Relaxed structures from a DFT study of self-trapped holes (a peroxide at charge +2) in amorphous In-Ga-Zn oxide (In:Ga:Zn = 3:2:1)

They can include metastable forms and reference structures, such as a clean host or a free molecule. Learned potentials proposed many of the starting structures, and made any amorphous part.

A periodic cell (Ga24In36O102Zn12, charge +1, net moment 1 μB), relaxed in HSE06:
174
Lattice="13.0718 0 0 0 13.0718 0 0 0 13.0718" pbc="T T T"
In 1.215 6.568 0.017
O 9.004 1.565 0.249
O 3.606 2.723 0.295
O 9.493 6.676 0.283
O 2.293 10.586 0.34
In 2.211 12.675 0.273
In 12.613 2.686 0.401
O 10.993 3.91 0.386
Ga 5.932 8.909 0.442
Ga 11.081 5.732 0.498
O 4.427 12.98 0.456
Zn 9.739 8.559 0.597
Zn 9.146 3.452 0.703
O 7.801 9.209 0.685
O 6.553 6.153 0.825
Ga 4.827 1.615 1.124
O 11.735 0.955 1.231
Ga 2.338 3.745 1.201
Ga 1.101 9.44 1.167
O 3.016 5.547 1.263
Ga 5.555 11.8 1.408
O 7.29 12.36 1.405
O 1.042 7.682 1.747
O 12.726 10.603 1.713
O 0.546 3.272 2.175
O 11.566 6.017 2.24
O 5.579 8.803 2.234
O 2.154 0.12 2.36
O 8.595 4 2.489
O 9.865 9.012 2.536
In 7.157 5.467 2.692
O 4.566 11.23 2.8
O 5.085 1.324 2.9
Ga 11.458 0.66 3.03
O 2.952 3.453 2.968
In 7.654 9.046 2.979
Ga 3.948 9.365 3.027
O 2.04 9.815 2.96
O 10.336 12.303 3.06
Zn 8.35 12.687 3.068
In 11.245 10.395 3.239
O 8.314 6.985 3.406
In 1.144 11.668 3.391
In 12.576 4.66 3.474
In 3.356 5.617 3.461
O 11.032 2.389 3.632
O 3.312 7.662 3.641
In 1.412 1.95 3.667
O 5.439 4.934 3.672
In 10.501 7.2 3.66
Ga 9.256 2.875 3.753
O 7.756 10.996 3.796
O 8.155 1.412 3.858
In 1.141 7.927 3.86
O 13.029 0.47 3.997
In 4.056 12.815 3.978
O 1.229 5.793 4.139
O 12.15 8.543 4.11
In 4.512 2.863 4.273
O 12.638 11.136 4.675
O 11.228 5.522 4.822
O 4.278 9.54 4.85
O 3.035 1.411 4.88
O 0.242 3.266 5.066
O 7.261 8.802 5.085
O 2.482 11.684 5.15
O 3.491 4.614 5.412
Zn 8.031 7.123 5.531
O 9.453 3.129 5.633
Ga 7.867 10.543 5.556
In 7.548 1.748 5.815
In 11.487 2.415 5.831
O 5.818 2.943 5.859
O 9.869 7.564 5.858
Zn 12.578 9.533 5.913
In 1.475 4.758 6.028
In 5.497 5.15 6.018
O 1.294 8.581 6.016
Zn 2.714 9.876 6.003
Ga 12.712 12.532 6.005
O 4.947 12.905 5.975
O 7.529 5.41 6.097
O 11.099 0.378 6.197
Zn 5.613 8.998 6.189
O 9.576 10.485 6.234
O 7.884 12.8 6.281
Ga 11.298 6.423 6.446
O 5.082 7.156 6.357
In 2.918 0.07 6.667
O 0.876 0.624 6.757
O 6.6 10.551 6.968
O 12.998 5.711 7.075
Ga 6.243 12.329 7.118
O 11.886 8.176 7.231
O 12.627 11.101 7.212
In 8.756 4.346 7.312
In 9.743 12.275 7.262
O 3.893 9.241 7.523
In 9.92 8.896 7.643
O 7.988 2.463 7.742
O 10.394 5.503 7.833
O 11.955 2.655 7.92
O 1.969 3.912 7.862
Ga 4.157 7.299 7.91
In 0.678 7.592 7.909
O 4.847 5.214 8.122
O 3.143 1.481 8.202
In 0.923 2.113 8.238
In 3.952 3.351 8.372
O 2.489 6.74 8.411
O 8.079 8.199 8.411
O 3.155 11.969 8.485
O 6.517 0.01 8.782
O 10.348 10.64 8.865
O 9.338 0.191 9.025
In 11.953 4.698 8.993
Ga 3.811 10.33 8.991
Ga 12.17 11.097 8.975
Ga 6.963 1.777 9.086
O 8.069 5.001 9.333
In 10.834 1.488 9.534
O 5.698 3.049 9.476
O 5.161 7.542 9.512
O 12.23 12.877 9.543
Zn 8.941 6.809 9.575
O 0.023 6.514 9.683
Ga 3.049 0.296 9.771
In 6.09 5.595 9.786
In 6.785 8.962 9.848
O 10.417 3.499 9.948
In 1.851 5.351 9.891
O 10.442 7.931 9.87
Zn 7.967 12.183 9.909
O 12.978 9.794 9.967
O 5.378 10.547 9.971
O 1.37 1.187 10.101
O 0.403 3.719 10.084
O 2.756 9.339 10.097
O 3.041 3.56 10.466
Ga 8.761 3.789 10.607
Zn 9.907 9.698 10.595
O 4.524 0.895 10.731
O 7.964 2.106 10.653
O 8.105 10.374 10.804
Zn 3.692 7.948 10.92
O 7.454 7.081 11.017
In 12.205 7.995 11.063
Ga 0.001 0.308 11.17
Ga 1.548 2.815 11.324
O 2.83 12.098 11.252
In 1.498 10.341 11.364
In 4.818 2.858 11.462
In 5.027 12.061 11.468
O 11.511 1.319 11.619
O 5.413 4.86 11.567
O 2.692 6.363 11.58
O 7.139 12.722 11.652
O 8.378 4.436 12.246
O 0.177 11.873 12.177
Ga 7.524 1.314 12.31
O 10.872 9.319 12.292
O 12.329 6.346 12.408
O 0.743 8.648 12.398
O 4.819 7.945 12.505
O 1.06 1.395 12.561
Ga 7.879 6.181 12.582
O 1.172 4.05 12.79
O 10.033 11.889 12.83
In 8.044 11.178 12.874
Ga 10.489 0.555 13.012
O 6.144 2.217 13.038
In 4.559 5.97 13.018
O 5.709 10.683 12.974
Zn 11.762 10.902 13.035

A periodic cell (Ga24In36O102Zn12), relaxed in r2SCAN:
174
Lattice="13.0718 0 0 0 13.0718 0 0 0 13.0718" pbc="T T T"
O 6.145 2.222 0.006
In 2.203 12.669 0.237
O 9.003 1.556 0.312
O 3.601 2.706 0.307
O 9.481 6.689 0.305
O 2.277 10.565 0.305
In 12.609 2.68 0.396
O 10.979 3.902 0.395
O 4.421 13.007 0.365
Ga 11.066 5.731 0.506
Ga 5.912 8.912 0.478
Zn 9.736 8.573 0.607
Zn 9.137 3.453 0.729
O 7.799 9.195 0.684
O 6.541 6.198 0.83
O 11.743 0.936 1.242
Ga 4.813 1.591 1.164
Ga 2.334 3.728 1.216
Ga 1.118 9.417 1.169
O 3.004 5.53 1.272
Ga 5.518 11.831 1.355
O 7.271 12.358 1.404
O 1.013 7.656 1.722
O 12.714 10.576 1.679
O 1.932 0.192 2.228
O 0.569 3.265 2.165
O 11.554 6.006 2.25
O 5.612 8.819 2.291
O 8.592 4.015 2.501
O 9.842 9.037 2.54
O 4.339 11.248 2.562
In 7.157 5.498 2.699
O 5.111 1.176 2.914
Ga 11.441 0.673 3.045
O 2.992 3.406 2.974
In 7.653 9.084 3.012
O 2.018 9.793 2.986
O 10.305 12.317 3.054
Zn 8.321 12.701 3.065
Ga 4.003 9.355 3.198
In 11.25 10.398 3.233
In 1.171 11.682 3.348
O 8.313 7.005 3.438
In 12.574 4.629 3.475
In 3.374 5.604 3.468
In 1.462 1.895 3.643
O 11.033 2.433 3.606
O 5.455 4.894 3.676
In 10.491 7.191 3.678
O 3.325 7.645 3.668
Ga 9.245 2.89 3.771
In 1.161 7.918 3.847
O 7.645 11.064 3.848
O 8.152 1.412 3.879
O 12.987 0.502 4.069
O 1.231 5.778 4.131
O 12.149 8.526 4.112
In 4.277 12.445 4.21
In 4.539 2.737 4.275
O 12.643 11.14 4.637
O 3.091 1.276 4.837
O 11.228 5.484 4.848
O 4.434 10.083 4.847
O 0.283 3.259 5.07
O 7.283 8.834 5.121
O 2.367 11.728 5.178
O 3.503 4.567 5.422
O 9.45 3.125 5.647
Zn 8.007 7.151 5.592
Ga 7.857 10.585 5.609
In 11.514 2.442 5.824
In 7.561 1.707 5.859
O 5.814 2.911 5.905
O 9.875 7.552 5.851
Zn 12.605 9.564 5.889
Zn 2.789 9.879 5.896
Ga 12.706 12.585 5.933
In 1.489 4.787 6.035
In 5.507 5.146 5.976
O 1.324 8.627 6.013
O 7.548 5.404 6.081
Zn 5.539 9.072 6.064
O 4.992 12.923 6.128
O 11.069 0.41 6.152
O 9.605 10.48 6.196
O 5.114 7.182 6.289
O 7.891 12.746 6.335
Ga 11.327 6.433 6.449
In 2.858 0.103 6.662
O 0.823 0.683 6.775
O 13.013 5.738 7.098
O 6.655 10.498 7.11
O 11.911 8.203 7.211
O 12.525 11.161 7.168
Ga 6.274 12.276 7.25
In 8.775 4.349 7.32
In 9.81 12.255 7.271
O 3.902 9.234 7.484
In 9.939 8.894 7.62
O 8.028 2.447 7.777
O 11.928 2.706 7.926
O 2.004 3.957 7.886
O 10.389 5.556 7.855
Ga 4.194 7.313 7.856
In 0.716 7.675 7.931
O 4.879 5.238 8.102
O 3.14 1.503 8.194
In 0.912 2.171 8.255
In 4.013 3.347 8.322
O 2.52 6.747 8.349
O 8.1 8.14 8.357
O 3.098 11.971 8.466
O 6.54 0.013 8.877
Ga 3.774 10.33 8.942
O 10.339 10.639 8.874
O 9.353 0.206 9.022
In 11.958 4.75 9.013
Ga 12.17 11.113 8.957
Ga 6.995 1.786 9.13
O 8.084 4.99 9.338
In 10.827 1.53 9.535
O 5.734 3.072 9.489
O 5.172 7.569 9.485
O 12.214 12.889 9.534
Zn 8.959 6.794 9.568
O 0.066 6.536 9.689
In 6.782 9.023 9.701
Ga 3.033 0.302 9.755
In 1.903 5.348 9.834
In 6.106 5.62 9.792
O 10.449 7.932 9.853
O 13 9.775 9.889
O 5.347 10.573 9.914
Zn 8.039 12.195 9.937
O 10.437 3.546 9.996
O 2.736 9.306 10.046
O 1.363 1.187 10.087
O 0.408 3.714 10.069
O 3.058 3.554 10.46
Ga 8.77 3.81 10.645
Zn 9.895 9.684 10.596
O 4.52 0.912 10.694
O 8.001 2.109 10.698
O 8.098 10.374 10.766
Zn 3.716 7.965 10.909
O 7.466 7.081 10.998
In 12.208 7.987 11.059
Ga 13.061 0.32 11.158
O 2.822 12.09 11.221
Ga 1.556 2.832 11.32
In 1.495 10.326 11.338
In 5.041 12.075 11.423
In 4.822 2.858 11.479
O 11.492 1.328 11.631
O 5.437 4.863 11.58
O 2.724 6.36 11.553
O 7.16 12.73 11.658
O 0.158 11.864 12.142
O 8.364 4.447 12.284
O 10.863 9.313 12.284
Ga 7.527 1.312 12.357
O 12.3 6.314 12.386
O 0.745 8.617 12.362
O 1.04 1.418 12.529
O 4.786 7.966 12.526
Ga 7.867 6.208 12.583
O 1.179 4.078 12.784
O 10.026 11.879 12.811
O 5.725 10.678 12.937
In 8.028 11.155 12.87
Ga 10.484 0.545 13.03
In 4.541 5.975 13.017
Zn 11.76 10.898 13.03
In 1.21 6.523 13.063
